Relaxed surfaces of LiOH (P4/nmm)

Miller indices refer to the conventional cell with roughly a = 3.5 Å, c = 4.2 Å. A slab's termination, or an adsorbate's site, needn't be the most stable one. Unless it was free, the lattice is the bulk crystal's, which may come from another functional.

A (001) slab (8 H, 8 Li and 8 O atoms), relaxed in r2SCAN+rVV10:
24
Lattice="3.4971 0 0 0 3.4971 0 0 0 30.1834" pbc="T T F"
H 1.749 0 7.02
O 1.749 0 7.978
Li 0 0 8.822
Li 1.749 1.749 8.822
O 0 1.749 9.672
H 0 1.749 10.633
H 1.749 0 11.198
O 1.749 0 12.159
Li 0 0 13.005
Li 1.749 1.749 13.005
O 0 1.749 13.851
H 0 1.749 14.812
H 1.749 0 15.372
O 1.749 0 16.332
Li 0 0 17.179
Li 1.749 1.749 17.179
O 0 1.749 18.025
H 0 1.749 18.985
H 1.749 0 19.551
O 1.749 0 20.511
Li 0 0 21.362
Li 1.749 1.749 21.362
O 0 1.749 22.206
H 0 1.749 23.164
